Relaxed structures from a DFT study of an N vacancy near the interface of pseudomorphic Al0.25Ga0.75N on GaN(0001)

They can include metastable forms and reference structures, such as a clean host or a free molecule. Learned potentials proposed many of the starting structures, and made any amorphous part.

A periodic cell (Al20Ga140N159, charge -4, net moment 1 μB), relaxed in r2SCAN:
319
Lattice="12.7344 0 0 0 11.0283 0 0 0 25.7721" pbc="T T T"
N 3.198 1.809 0.633
N 6.382 1.835 0.705
N 9.568 1.837 0.669
N 0.018 1.852 0.718
N 1.617 4.59 0.689
N 4.812 4.599 0.677
N 7.981 4.59 0.711
N 11.175 4.589 0.721
N 0.007 7.349 0.657
N 3.197 7.349 0.698
N 6.38 7.347 0.663
N 9.562 7.354 0.714
N 1.604 10.102 0.709
N 4.783 10.094 0.708
N 7.971 10.105 0.714
N 11.153 10.114 0.716
Ga 1.609 0.919 1.345
Ga 4.782 0.91 1.337
Ga 7.98 0.921 1.347
Ga 3.22 3.652 1.294
Ga 1.599 6.424 1.349
Ga 4.786 6.429 1.343
Ga 7.965 6.432 1.349
Ga 0.012 9.178 1.349
Ga 6.377 9.176 1.347
Ga 11.161 0.931 1.36
Ga 0.048 3.69 1.401
Ga 6.383 3.673 1.354
Ga 9.578 3.671 1.355
Ga 11.162 6.433 1.353
Ga 3.189 9.176 1.367
Ga 9.565 9.191 1.363
N 3.284 3.61 3.184
N 1.6 0.916 3.288
N 4.805 0.884 3.279
N 7.981 0.915 3.296
N 11.167 0.939 3.306
N 0.072 3.709 3.342
N 6.403 3.667 3.295
N 9.583 3.677 3.299
N 1.59 6.431 3.271
N 4.775 6.425 3.289
N 7.963 6.43 3.297
N 11.146 6.435 3.293
N 0.002 9.193 3.29
N 3.185 9.174 3.311
N 6.378 9.172 3.295
N 9.563 9.194 3.308
Ga 3.211 1.82 3.914
Ga 6.377 1.828 3.932
Ga 9.569 1.844 3.947
Ga 4.785 4.572 3.927
Ga 7.983 4.589 3.944
Ga 0.012 7.346 3.945
Ga 6.359 7.334 3.944
Ga 9.559 7.349 3.944
Ga 1.593 10.111 3.943
Ga 4.778 10.085 3.943
Ga 7.963 10.104 3.94
Ga 11.158 10.125 3.947
Ga 0.033 1.881 3.977
Ga 11.191 4.596 3.965
Ga 3.155 7.318 3.966
Ga 1.762 4.571 4.111
N 3.216 1.75 5.852
N 6.367 1.82 5.884
N 9.54 1.848 5.897
N 0.014 1.93 5.92
N 4.761 4.569 5.874
N 7.94 4.588 5.894
N 11.109 4.606 5.899
N 3.083 7.284 5.914
N 6.329 7.33 5.893
N 9.511 7.365 5.895
N 12.642 7.436 5.876
N 1.573 10.12 5.894
N 4.76 10.06 5.893
N 7.941 10.105 5.892
N 11.122 10.164 5.897
Ga 2.984 3.676 6.314
Ga 4.775 0.885 6.517
Ga 7.957 0.918 6.525
Ga 1.585 0.952 6.514
Ga 11.166 0.985 6.528
Ga 6.333 3.666 6.518
Ga 9.549 3.687 6.528
Ga 1.369 6.235 6.511
Ga 4.705 6.398 6.511
Ga 7.929 6.425 6.522
Ga 11.117 6.44 6.52
Ga 3.138 9.139 6.521
Ga 6.351 9.166 6.524
Ga 9.546 9.205 6.523
Ga 12.71 9.225 6.527
Ga 0.159 3.916 6.613
N 3.152 3.69 8.424
N 1.577 0.922 8.481
N 4.766 0.917 8.477
N 7.948 0.921 8.483
N 11.127 0.926 8.489
N 6.349 3.674 8.481
N 9.526 3.682 8.49
N 4.756 6.434 8.476
N 7.94 6.435 8.482
N 11.118 6.442 8.49
N 1.572 6.457 8.529
N 3.17 9.194 8.484
N 6.355 9.188 8.483
N 9.536 9.196 8.485
N 12.715 9.205 8.49
N 12.688 3.669 8.599
Ga 6.35 1.838 9.107
Ga 9.54 1.846 9.114
Ga 12.721 1.839 9.126
Ga 3.167 1.869 9.072
Ga 1.576 4.603 9.105
Ga 4.73 4.585 9.076
Ga 7.935 4.596 9.11
Ga 11.114 4.605 9.136
Ga 6.342 7.346 9.105
Ga 3.159 7.351 9.105
Ga 9.532 7.355 9.112
Ga 12.719 7.36 9.115
Ga 1.579 10.118 9.108
Ga 4.758 10.111 9.106
Ga 7.942 10.112 9.112
Ga 11.128 10.12 9.113
N 3.172 1.843 11.053
N 6.356 1.838 11.072
N 9.538 1.843 11.075
N 12.723 1.826 11.097
N 1.586 4.601 11.09
N 4.758 4.598 11.06
N 7.944 4.6 11.075
N 11.113 4.609 11.102
N 3.177 7.356 11.081
N 6.353 7.354 11.067
N 9.532 7.356 11.077
N 12.713 7.361 11.083
N 1.579 10.113 11.076
N 4.766 10.114 11.071
N 7.943 10.114 11.075
N 11.129 10.115 11.079
Ga 1.589 0.923 11.703
Ga 4.757 0.926 11.695
Ga 7.947 0.924 11.706
Ga 11.129 0.922 11.713
Ga 3.172 3.677 11.698
Ga 6.347 3.681 11.686
Ga 9.532 3.679 11.714
Ga 12.722 3.68 11.683
Ga 1.578 6.439 11.697
Ga 4.763 6.432 11.699
Ga 7.941 6.437 11.704
Ga 11.127 6.444 11.716
Ga 3.173 9.192 11.693
Ga 6.353 9.19 11.702
Ga 9.537 9.194 11.696
Ga 12.722 9.195 11.707
N 6.359 3.678 13.644
N 12.725 3.679 13.647
N 3.177 9.194 13.649
N 1.619 0.939 13.675
N 4.737 0.939 13.667
N 7.982 0.939 13.673
N 11.101 0.939 13.68
N 3.178 3.64 13.672
N 9.539 3.641 13.681
N 1.552 6.456 13.673
N 4.8 6.451 13.671
N 7.919 6.453 13.673
N 11.164 6.457 13.683
N 6.36 9.155 13.671
N 9.542 9.193 13.65
N 12.727 9.16 13.677
Al 3.178 1.841 14.268
Ga 6.358 1.841 14.279
Al 9.542 1.839 14.273
Ga 12.729 1.842 14.278
Ga 1.583 4.597 14.274
Ga 4.768 4.596 14.28
Ga 7.947 4.596 14.283
Ga 11.136 4.597 14.281
Ga 3.176 7.354 14.278
Al 6.358 7.353 14.268
Ga 9.541 7.356 14.286
Al 12.728 7.356 14.27
Ga 1.587 10.112 14.282
Ga 4.768 10.112 14.279
Ga 7.951 10.111 14.282
Ga 11.134 10.111 14.285
N 3.181 1.839 16.166
N 9.546 1.839 16.169
N 6.364 1.876 16.242
N 12.731 1.875 16.243
N 1.557 4.578 16.241
N 4.804 4.578 16.244
N 7.923 4.579 16.245
N 11.17 4.578 16.245
N 3.18 7.39 16.242
N 6.363 7.354 16.165
N 9.546 7.391 16.247
N 12.73 7.354 16.168
N 1.62 10.092 16.245
N 4.741 10.093 16.242
N 7.987 10.092 16.245
N 11.107 10.092 16.247
Ga 1.595 0.924 16.842
Ga 4.766 0.924 16.843
Ga 7.962 0.924 16.845
Ga 11.133 0.924 16.844
Ga 3.18 3.67 16.841
Al 6.364 3.677 16.839
Ga 9.547 3.67 16.844
Al 12.732 3.677 16.837
Ga 1.582 6.437 16.841
Ga 4.778 6.438 16.841
Ga 7.948 6.438 16.845
Ga 11.146 6.438 16.843
Al 3.181 9.191 16.837
Ga 6.364 9.184 16.843
Al 9.547 9.191 16.842
Ga 12.731 9.184 16.844
N 0.002 3.676 18.73
N 6.37 3.676 18.731
N 3.185 9.19 18.729
N 9.553 9.191 18.734
N 1.627 0.939 18.802
N 4.744 0.938 18.803
N 7.996 0.938 18.804
N 11.111 0.938 18.804
N 3.186 3.637 18.802
N 9.553 3.637 18.804
N 1.559 6.453 18.802
N 4.812 6.453 18.802
N 7.928 6.452 18.804
N 11.178 6.453 18.803
N 0.001 9.151 18.804
N 6.37 9.151 18.803
Ga 0.002 1.845 19.406
Al 3.186 1.837 19.404
Ga 6.37 1.844 19.406
Al 9.554 1.838 19.408
Ga 1.588 4.591 19.404
Ga 4.784 4.591 19.404
Ga 7.957 4.591 19.407
Ga 11.151 4.592 19.407
Al 0.001 7.352 19.406
Ga 3.185 7.359 19.404
Al 6.37 7.352 19.405
Ga 9.553 7.359 19.409
Ga 1.6 10.105 19.405
Ga 4.772 10.104 19.405
Ga 7.967 10.106 19.41
Ga 11.138 10.106 19.41
N 3.19 1.835 21.29
N 9.558 1.838 21.295
N 0.004 7.351 21.292
N 6.375 7.352 21.291
N 0.005 1.876 21.362
N 6.375 1.874 21.362
N 1.564 4.574 21.361
N 4.817 4.574 21.361
N 7.935 4.575 21.364
N 11.183 4.575 21.364
N 3.188 7.391 21.36
N 9.557 7.391 21.367
N 1.63 10.088 21.362
N 4.748 10.087 21.362
N 7.999 10.089 21.367
N 11.114 10.09 21.367
Ga 1.602 0.921 21.969
Ga 4.777 0.919 21.968
Ga 7.974 0.922 21.975
Ga 11.143 0.923 21.977
Al 0.006 3.675 21.971
Ga 3.191 3.666 21.967
Al 6.378 3.674 21.968
Ga 9.56 3.667 21.977
Ga 1.59 6.436 21.969
Ga 4.789 6.438 21.966
Ga 7.959 6.436 21.974
Ga 11.156 6.435 21.975
Ga 0.005 9.181 21.974
Al 3.189 9.189 21.97
Ga 6.374 9.18 21.974
Al 9.558 9.189 21.977
N 1.633 0.935 23.918
N 4.756 0.932 23.917
N 8.009 0.937 23.927
N 11.12 0.94 23.93
N 3.199 3.63 23.916
N 9.567 3.634 23.93
N 0.011 3.674 23.856
N 6.387 3.671 23.853
N 11.187 6.449 23.927
N 1.566 6.453 23.918
N 4.823 6.456 23.913
N 7.935 6.451 23.927
N 0.009 9.148 23.925
N 6.379 9.146 23.926
N 3.192 9.189 23.856
N 9.562 9.189 23.865
Ga 0.013 1.847 24.546
Al 3.195 1.826 24.527
Ga 6.379 1.84 24.534
Ga 1.6 4.59 24.529
Ga 4.799 4.594 24.517
Ga 7.971 4.589 24.539
Ga 11.166 4.589 24.549
Al 0.01 7.35 24.544
Al 6.377 7.349 24.545
Ga 3.194 7.354 24.532
Ga 9.562 7.355 24.542
Ga 1.606 10.104 24.538
Ga 4.78 10.1 24.537
Ga 7.974 10.104 24.54
Ga 11.15 10.108 24.543
Al 9.565 1.837 24.55

A periodic cell (Al20Ga140N159, charge -2, net moment 1 μB), relaxed in r2SCAN:
319
Lattice="12.7344 0 0 0 11.0283 0 0 0 25.7721" pbc="T T T"
N 12.71 7.39 0.632
N 0.002 1.877 0.722
N 3.18 1.875 0.675
N 6.367 1.865 0.719
N 9.548 1.863 0.672
N 1.589 4.633 0.697
N 4.767 4.61 0.72
N 7.956 4.61 0.724
N 11.152 4.61 0.721
N 3.205 7.391 0.676
N 6.369 7.371 0.665
N 9.548 7.373 0.712
N 1.592 10.135 0.7
N 4.778 10.139 0.707
N 7.959 10.129 0.714
N 11.134 10.139 0.707
Ga 1.596 0.948 1.346
Ga 7.963 0.943 1.349
Ga 4.766 0.952 1.347
Ga 11.139 0.952 1.347
Ga 1.585 6.495 1.276
Ga 4.778 6.454 1.34
Ga 7.953 6.454 1.348
Ga 11.148 6.454 1.341
Ga 3.186 9.219 1.34
Ga 6.364 9.203 1.343
Ga 12.73 9.213 1.33
Ga 0.022 3.717 1.391
Ga 3.159 3.711 1.378
Ga 6.358 3.7 1.373
Ga 9.558 3.694 1.361
Ga 9.551 9.21 1.355
N 1.589 6.585 3.171
N 1.593 0.942 3.29
N 7.959 0.936 3.301
N 4.769 0.955 3.294
N 11.142 0.954 3.295
N 0.054 3.729 3.344
N 3.13 3.728 3.335
N 6.351 3.701 3.324
N 9.565 3.698 3.317
N 4.776 6.444 3.289
N 7.956 6.446 3.298
N 11.144 6.443 3.29
N 3.195 9.241 3.281
N 6.365 9.201 3.295
N 9.551 9.203 3.303
N 12.721 9.238 3.276
Ga 0.012 1.873 3.948
Ga 6.362 1.856 3.944
Ga 9.553 1.856 3.947
Ga 3.192 7.4 3.899
Ga 6.361 7.358 3.941
Ga 9.555 7.356 3.938
Ga 12.726 7.4 3.903
Ga 1.59 10.132 3.926
Ga 4.778 10.141 3.936
Ga 7.957 10.119 3.938
Ga 11.139 10.14 3.937
Ga 3.168 1.875 3.95
Ga 4.731 4.606 3.977
Ga 7.959 4.606 3.95
Ga 11.183 4.604 3.977
Ga 1.593 4.82 4.063
N 3.213 7.382 5.85
N 3.192 1.766 5.888
N 6.367 1.832 5.896
N 9.548 1.83 5.898
N 12.72 1.759 5.885
N 4.651 4.545 5.929
N 11.263 4.543 5.93
N 7.958 4.571 5.903
N 6.361 7.32 5.892
N 9.556 7.319 5.89
N 12.711 7.375 5.854
N 1.591 10.081 5.877
N 4.789 10.1 5.888
N 7.957 10.095 5.892
N 11.128 10.093 5.888
Ga 1.6 6.319 6.252
Ga 1.589 0.878 6.522
Ga 4.781 0.904 6.53
Ga 7.956 0.913 6.529
Ga 11.133 0.898 6.531
Ga 6.314 3.67 6.53
Ga 9.602 3.668 6.53
Ga 4.744 6.398 6.514
Ga 7.958 6.41 6.527
Ga 11.173 6.397 6.515
Ga 3.186 9.182 6.516
Ga 6.364 9.165 6.521
Ga 9.551 9.162 6.521
Ga 12.732 9.178 6.516
Ga 0.257 3.575 6.602
Ga 2.917 3.584 6.605
N 1.592 6.361 8.348
N 1.59 0.888 8.488
N 4.777 0.889 8.489
N 7.957 0.9 8.485
N 11.137 0.888 8.49
N 6.366 3.656 8.488
N 9.548 3.655 8.485
N 4.776 6.408 8.474
N 7.958 6.413 8.483
N 11.139 6.408 8.474
N 0.001 9.162 8.474
N 3.18 9.163 8.476
N 6.368 9.167 8.478
N 9.547 9.166 8.481
N 3.201 3.635 8.565
N 12.712 3.633 8.567
Ga 3.184 1.799 9.137
Ga 6.363 1.817 9.118
Ga 9.551 1.818 9.116
Ga 12.73 1.798 9.139
Ga 1.59 4.565 9.115
Ga 4.775 4.573 9.12
Ga 7.958 4.574 9.11
Ga 11.137 4.573 9.121
Ga 0.027 7.302 9.054
Ga 3.155 7.302 9.056
Ga 6.361 7.329 9.107
Ga 9.555 7.327 9.11
Ga 1.589 10.08 9.112
Ga 4.774 10.079 9.113
Ga 7.956 10.089 9.112
Ga 11.144 10.078 9.113
N 0.007 7.326 11.034
N 3.173 7.323 11.04
N 3.181 1.808 11.092
N 6.364 1.817 11.079
N 9.55 1.82 11.074
N 12.733 1.804 11.098
N 1.592 4.582 11.085
N 4.777 4.582 11.086
N 7.959 4.578 11.073
N 11.131 4.582 11.086
N 6.365 7.335 11.066
N 9.55 7.332 11.071
N 1.588 10.087 11.073
N 4.776 10.088 11.074
N 7.955 10.094 11.073
N 11.143 10.087 11.074
Ga 1.591 0.892 11.721
Ga 4.774 0.896 11.715
Ga 7.959 0.903 11.709
Ga 11.137 0.896 11.715
Ga 3.183 3.656 11.702
Ga 6.366 3.66 11.701
Ga 9.547 3.658 11.712
Ga 12.731 3.658 11.691
Ga 1.588 6.416 11.703
Ga 4.769 6.42 11.697
Ga 7.955 6.416 11.704
Ga 11.149 6.42 11.698
Ga 0 9.158 11.694
Ga 3.18 9.16 11.682
Ga 6.366 9.169 11.706
Ga 9.548 9.171 11.695
N 12.732 3.663 13.648
N 3.183 9.174 13.639
N 9.549 9.178 13.647
N 1.622 0.92 13.683
N 4.745 0.922 13.678
N 7.989 0.925 13.674
N 11.107 0.922 13.678
N 3.183 3.627 13.673
N 9.548 3.627 13.677
N 6.367 3.663 13.653
N 1.559 6.441 13.671
N 4.803 6.442 13.667
N 7.926 6.439 13.67
N 11.175 6.442 13.667
N 6.367 9.142 13.671
N 12.733 9.138 13.664
Al 3.183 1.826 14.272
Ga 6.367 1.827 14.287
Al 9.549 1.826 14.275
Ga 12.732 1.827 14.284
Ga 1.59 4.583 14.279
Ga 4.773 4.585 14.28
Ga 7.957 4.584 14.286
Ga 11.143 4.585 14.28
Al -0.001 7.341 14.271
Ga 3.182 7.341 14.283
Al 6.365 7.341 14.268
Ga 9.55 7.341 14.281
Ga 1.591 10.091 14.281
Ga 4.772 10.094 14.282
Ga 7.958 10.098 14.284
Ga 11.142 10.094 14.282
N 3.183 1.833 16.169
N 9.549 1.833 16.17
N 6.366 1.869 16.247
N 12.732 1.869 16.245
N 1.559 4.573 16.242
N 4.805 4.573 16.242
N 7.926 4.573 16.245
N 11.172 4.573 16.242
N 6.366 7.347 16.166
N 12.733 7.347 16.167
N 3.182 7.383 16.244
N 9.549 7.383 16.242
N 1.622 10.084 16.243
N 4.742 10.085 16.243
N 7.989 10.087 16.244
N 11.11 10.085 16.243
Ga 1.596 0.918 16.842
Ga 4.768 0.918 16.845
Ga 7.964 0.918 16.848
Ga 11.135 0.918 16.845
Ga 3.182 3.665 16.843
Al 6.365 3.673 16.841
Ga 9.549 3.665 16.845
Al 12.733 3.673 16.839
Ga 1.584 6.432 16.843
Ga 4.78 6.432 16.844
Ga 7.951 6.433 16.845
Ga 11.147 6.433 16.844
Al 3.182 9.186 16.841
Ga 6.366 9.178 16.844
Al 9.549 9.186 16.84
Ga 12.733 9.178 16.845
N 6.367 3.678 18.734
N 12.733 3.679 18.732
N 3.183 9.193 18.733
N 9.549 9.193 18.733
N 1.624 0.942 18.801
N 4.742 0.941 18.804
N 7.991 0.941 18.806
N 11.107 0.941 18.804
N 3.183 3.641 18.802
N 9.549 3.64 18.804
N 1.557 6.455 18.803
N 4.809 6.455 18.803
N 7.925 6.455 18.803
N 11.174 6.455 18.803
N 6.367 9.154 18.803
N 12.733 9.155 18.803
Ga -0.001 1.848 19.407
Al 3.183 1.842 19.406
Ga 6.366 1.849 19.411
Al 9.55 1.842 19.409
Ga 1.585 4.595 19.406
Ga 4.781 4.594 19.407
Ga 7.952 4.595 19.41
Ga 11.147 4.594 19.407
Ga 3.183 7.362 19.406
Al 6.367 7.356 19.407
Ga 9.549 7.362 19.408
Al 12.733 7.356 19.405
Ga 1.597 10.111 19.406
Ga 4.77 10.11 19.408
Ga 7.964 10.109 19.41
Ga 11.134 10.11 19.408
N 3.183 1.849 21.294
N 9.549 1.849 21.297
N 6.368 7.362 21.294
N 12.732 7.363 21.292
N 6.367 1.887 21.369
N 12.733 1.887 21.364
N 1.557 4.586 21.363
N 4.809 4.584 21.364
N 7.925 4.585 21.368
N 11.173 4.585 21.363
N 3.184 7.402 21.363
N 9.548 7.401 21.365
N 1.624 10.104 21.362
N 4.744 10.103 21.364
N 7.991 10.101 21.367
N 11.106 10.103 21.364
Ga 1.597 0.937 21.974
Ga 4.767 0.936 21.976
Ga 7.965 0.934 21.977
Ga 11.135 0.936 21.976
Ga 3.183 3.679 21.971
Al 6.366 3.687 21.977
Ga 9.55 3.679 21.977
Al 12.732 3.687 21.972
Ga 1.584 6.449 21.967
Ga 4.784 6.445 21.969
Ga 7.951 6.447 21.975
Ga 11.146 6.445 21.969
Al 3.183 9.205 21.966
Ga 6.366 9.193 21.973
Al 9.549 9.201 21.974
Ga 12.732 9.197 21.965
N 1.626 0.963 23.928
N 4.739 0.961 23.93
N 7.993 0.956 23.931
N 11.107 0.961 23.93
N 3.183 3.654 23.923
N 6.366 3.694 23.868
N 9.55 3.653 23.932
N 12.733 3.694 23.859
N 1.556 6.475 23.919
N 4.816 6.465 23.92
N 7.923 6.467 23.929
N 11.172 6.466 23.919
N 3.185 9.216 23.852
N 6.367 9.165 23.927
N 9.549 9.206 23.863
N 12.732 9.174 23.915
Ga 0 1.867 24.545
Ga 6.367 1.862 24.543
Ga 1.586 4.611 24.529
Ga 4.775 4.607 24.543
Ga 7.954 4.608 24.545
Ga 11.149 4.608 24.543
Ga 3.192 7.381 24.513
Al 6.367 7.367 24.544
Ga 9.55 7.372 24.537
Al 12.725 7.376 24.522
Ga 1.595 10.128 24.527
Ga 4.772 10.128 24.533
Ga 7.962 10.123 24.538
Ga 11.136 10.128 24.533
Al 3.182 1.863 24.552
Al 9.55 1.857 24.55

A periodic cell (Al20Ga140N159, charge -1), relaxed in r2SCAN:
319
Lattice="12.7344 0 0 0 11.0283 0 0 0 25.7721" pbc="T T T"
N 3.16 1.839 0.675
N 6.342 1.829 0.716
N 9.529 1.822 0.658
N 12.712 1.799 0.68
N 1.554 4.574 0.699
N 4.739 4.582 0.725
N 7.925 4.585 0.707
N 11.099 4.592 0.679
N 3.156 7.333 0.728
N 6.348 7.345 0.671
N 9.533 7.342 0.711
N 12.728 7.33 0.675
N 1.577 10.092 0.717
N 4.752 10.103 0.721
N 7.943 10.098 0.714
N 11.128 10.081 0.711
Ga 1.58 0.91 1.343
Ga 7.941 0.913 1.343
Ga 11.115 0.898 1.331
Ga 12.683 3.645 1.29
Ga 9.521 3.657 1.329
Ga 7.935 6.426 1.344
Ga 11.134 6.424 1.34
Ga 6.347 9.179 1.349
Ga 4.74 0.921 1.359
Ga 3.134 3.671 1.379
Ga 6.335 3.668 1.358
Ga 1.566 6.393 1.383
Ga 4.761 6.426 1.353
Ga 3.165 9.174 1.364
Ga 9.533 9.175 1.356
Ga 12.724 9.159 1.356
N 12.604 3.597 3.185
N 1.582 0.91 3.293
N 4.736 0.931 3.313
N 7.932 0.911 3.294
N 11.102 0.871 3.28
N 3.108 3.697 3.337
N 6.328 3.672 3.302
N 9.496 3.654 3.277
N 1.581 6.356 3.342
N 4.77 6.433 3.299
N 7.944 6.427 3.296
N 11.14 6.424 3.29
N -0.001 9.151 3.312
N 3.17 9.174 3.307
N 6.348 9.191 3.301
N 9.533 9.171 3.303
Ga 6.343 1.838 3.941
Ga 9.531 1.821 3.929
Ga 12.693 1.798 3.901
Ga 4.733 4.596 3.95
Ga 7.926 4.587 3.937
Ga 11.093 4.574 3.899
Ga 9.549 7.334 3.937
Ga 6.357 7.353 3.944
Ga 1.584 10.102 3.944
Ga 4.754 10.117 3.946
Ga 7.948 10.103 3.937
Ga 11.137 10.073 3.94
Ga 3.147 1.873 3.98
Ga 0.021 7.303 3.978
Ga 3.167 7.328 3.953
Ga 1.401 4.477 4.065
N 9.551 1.823 5.882
N 12.708 1.789 5.852
N 6.37 1.854 5.894
N 3.149 1.987 5.933
N 4.844 4.635 5.888
N 7.973 4.599 5.889
N 11.108 4.593 5.851
N 0.119 7.259 5.931
N 9.588 7.346 5.89
N 3.258 7.416 5.891
N 6.409 7.386 5.895
N 1.609 10.13 5.896
N 7.975 10.115 5.891
N 11.17 10.064 5.893
N 4.781 10.175 5.899
Ga 0.091 3.716 6.253
Ga 7.956 0.923 6.523
Ga 11.146 0.893 6.514
Ga 1.595 0.96 6.516
Ga 4.743 1.001 6.531
Ga 6.384 3.689 6.53
Ga 9.563 3.666 6.515
Ga 7.99 6.438 6.521
Ga 11.197 6.415 6.514
Ga 4.82 6.465 6.527
Ga 0.051 9.138 6.525
Ga 3.203 9.225 6.532
Ga 6.37 9.225 6.526
Ga 9.566 9.179 6.525
Ga 3.132 3.965 6.6
Ga 1.819 6.267 6.604
N 0.062 3.709 8.351
N 1.61 0.931 8.476
N 4.791 0.938 8.487
N 7.971 0.929 8.481
N 11.158 0.929 8.471
N 6.394 3.691 8.493
N 9.577 3.681 8.472
N 7.982 6.443 8.48
N 11.166 6.444 8.474
N 4.803 6.452 8.492
N 0.017 9.2 8.482
N 3.204 9.212 8.494
N 6.383 9.207 8.484
N 9.567 9.198 8.485
N 3.226 3.685 8.56
N 1.62 6.473 8.565
Ga 9.568 1.846 9.104
Ga 0.023 1.881 9.055
Ga 3.199 1.852 9.118
Ga 6.381 1.852 9.118
Ga 1.617 4.613 9.116
Ga 4.807 4.615 9.139
Ga 7.991 4.605 9.112
Ga 11.198 4.593 9.056
Ga 0.02 7.367 9.117
Ga 3.216 7.377 9.14
Ga 6.393 7.367 9.114
Ga 9.577 7.354 9.109
Ga 1.604 10.126 9.112
Ga 4.794 10.132 9.116
Ga 7.976 10.12 9.114
Ga 11.165 10.122 9.106
N 0.013 1.855 11.039
N 11.166 4.6 11.039
N 3.197 1.842 11.082
N 6.382 1.846 11.079
N 9.564 1.846 11.062
N 1.605 4.604 11.085
N 4.798 4.613 11.097
N 7.982 4.606 11.073
N 0.009 7.365 11.08
N 3.209 7.367 11.098
N 6.388 7.364 11.073
N 9.568 7.357 11.071
N 1.601 10.121 11.075
N 4.795 10.123 11.078
N 7.973 10.12 11.075
N 11.159 10.121 11.069
Ga 1.599 0.934 11.698
Ga 4.787 0.93 11.713
Ga 7.976 0.929 11.706
Ga 11.161 0.934 11.69
Ga 0.014 3.684 11.692
Ga 3.199 3.683 11.704
Ga 6.389 3.686 11.703
Ga 9.576 3.685 11.691
Ga 1.604 6.445 11.702
Ga 4.799 6.449 11.722
Ga 7.976 6.443 11.707
Ga 11.16 6.434 11.697
Ga 0.012 9.198 11.708
Ga 3.197 9.208 11.704
Ga 6.382 9.199 11.71
Ga 9.568 9.198 11.692
N 0.007 3.681 13.645
N 9.56 9.195 13.645
N 1.627 0.945 13.667
N 4.755 0.943 13.677
N 8 0.943 13.671
N 11.122 0.944 13.66
N 3.194 3.647 13.673
N 9.563 3.647 13.661
N 6.38 3.681 13.653
N 1.57 6.458 13.672
N 4.819 6.46 13.684
N 7.938 6.457 13.672
N 11.182 6.452 13.666
N 0.008 9.162 13.673
N 3.192 9.201 13.654
N 6.377 9.161 13.674
Ga 0.007 1.844 14.282
Al 3.19 1.844 14.269
Ga 6.377 1.843 14.286
Al 9.562 1.844 14.264
Ga 1.6 4.601 14.279
Ga 4.785 4.6 14.285
Ga 7.972 4.6 14.282
Ga 11.152 4.599 14.282
Al 0.008 7.356 14.267
Ga 3.191 7.36 14.284
Al 6.378 7.359 14.276
Ga 9.562 7.357 14.28
Ga 1.598 10.118 14.283
Ga 4.784 10.116 14.288
Ga 7.969 10.114 14.283
Ga 11.15 10.117 14.279
N 3.186 1.84 16.166
N 9.555 1.841 16.163
N 0.002 1.876 16.242
N 6.371 1.876 16.244
N 1.563 4.579 16.241
N 4.81 4.579 16.244
N 7.932 4.579 16.242
N 11.176 4.579 16.242
N 0.002 7.354 16.165
N 3.187 7.391 16.244
N 6.372 7.355 16.172
N 9.555 7.39 16.241
N 1.625 10.095 16.243
N 4.748 10.093 16.247
N 7.993 10.094 16.242
N 11.114 10.095 16.24
Ga 1.6 0.924 16.845
Ga 4.771 0.925 16.846
Ga 7.968 0.925 16.844
Ga 11.138 0.924 16.843
Al 0.002 3.678 16.84
Ga 3.185 3.671 16.844
Al 6.37 3.678 16.841
Ga 9.553 3.67 16.844
Ga 1.588 6.438 16.843
Ga 4.784 6.439 16.845
Ga 7.957 6.438 16.846
Ga 11.151 6.439 16.843
Ga 0.002 9.185 16.842
Al 3.185 9.192 16.842
Ga 6.37 9.186 16.848
Al 9.553 9.192 16.84
N 6.363 3.674 18.733
N 12.73 3.674 18.732
N 3.18 9.188 18.735
N 9.547 9.188 18.732
N 1.621 0.936 18.803
N 4.739 0.936 18.804
N 7.988 0.936 18.802
N 11.105 0.936 18.801
N 3.18 3.636 18.802
N 9.546 3.636 18.802
N 1.556 6.45 18.801
N 4.805 6.451 18.804
N 7.922 6.451 18.803
N 11.172 6.451 18.801
N 6.363 9.15 18.806
N 12.731 9.15 18.8
Al 3.18 1.836 19.407
Ga 6.362 1.843 19.409
Al 9.546 1.835 19.405
Ga 12.73 1.842 19.407
Ga 1.582 4.59 19.407
Ga 4.777 4.59 19.409
Ga 7.948 4.59 19.408
Ga 11.144 4.59 19.406
Ga 3.18 7.357 19.41
Al 6.362 7.35 19.41
Ga 9.546 7.357 19.407
Al 12.731 7.35 19.405
Ga 1.594 10.103 19.409
Ga 4.765 10.104 19.412
Ga 7.961 10.104 19.409
Ga 11.133 10.102 19.407
N 3.175 1.833 21.294
N 9.539 1.831 21.292
N 6.356 7.347 21.298
N 12.727 7.347 21.292
N 6.356 1.871 21.366
N 12.725 1.868 21.363
N 1.548 4.57 21.363
N 4.797 4.572 21.366
N 7.912 4.571 21.364
N 11.164 4.571 21.363
N 3.175 7.384 21.366
N 9.54 7.385 21.363
N 1.617 10.082 21.365
N 4.732 10.085 21.369
N 7.981 10.085 21.366
N 11.1 10.081 21.363
Ga 1.591 0.915 21.971
Ga 4.757 0.917 21.977
Ga 7.953 0.917 21.973
Ga 11.123 0.913 21.967
Ga 3.172 3.662 21.973
Al 6.353 3.671 21.976
Ga 9.537 3.661 21.967
Al 12.723 3.669 21.969
Ga 1.576 6.431 21.973
Ga 4.77 6.431 21.98
Ga 7.941 6.432 21.974
Ga 11.14 6.434 21.969
Al 3.174 9.182 21.979
Ga 6.356 9.177 21.977
Al 9.54 9.184 21.973
Ga 12.726 9.175 21.974
N 1.617 0.926 23.922
N 4.722 0.931 23.931
N 7.973 0.929 23.926
N 11.087 0.923 23.918
N 3.166 3.626 23.924
N 9.526 3.624 23.917
N 6.344 3.668 23.867
N 12.715 3.664 23.857
N 1.543 6.443 23.924
N 4.793 6.444 23.935
N 7.907 6.446 23.927
N 11.164 6.45 23.92
N 6.35 9.142 23.931
N 12.722 9.137 23.928
N 3.17 9.177 23.87
N 9.534 9.181 23.863
Ga 6.348 1.834 24.54
Al 9.533 1.826 24.536
Ga 12.718 1.821 24.516
Ga 1.57 4.583 24.531
Ga 4.755 4.582 24.547
Ga 7.933 4.584 24.533
Ga 11.12 4.587 24.515
Ga 3.163 7.344 24.549
Al 6.35 7.344 24.548
Ga 9.536 7.347 24.535
Al 12.724 7.339 24.55
Ga 1.582 10.096 24.541
Ga 4.754 10.1 24.543
Ga 7.947 10.098 24.537
Ga 11.125 10.091 24.535
Al 3.166 1.833 24.55
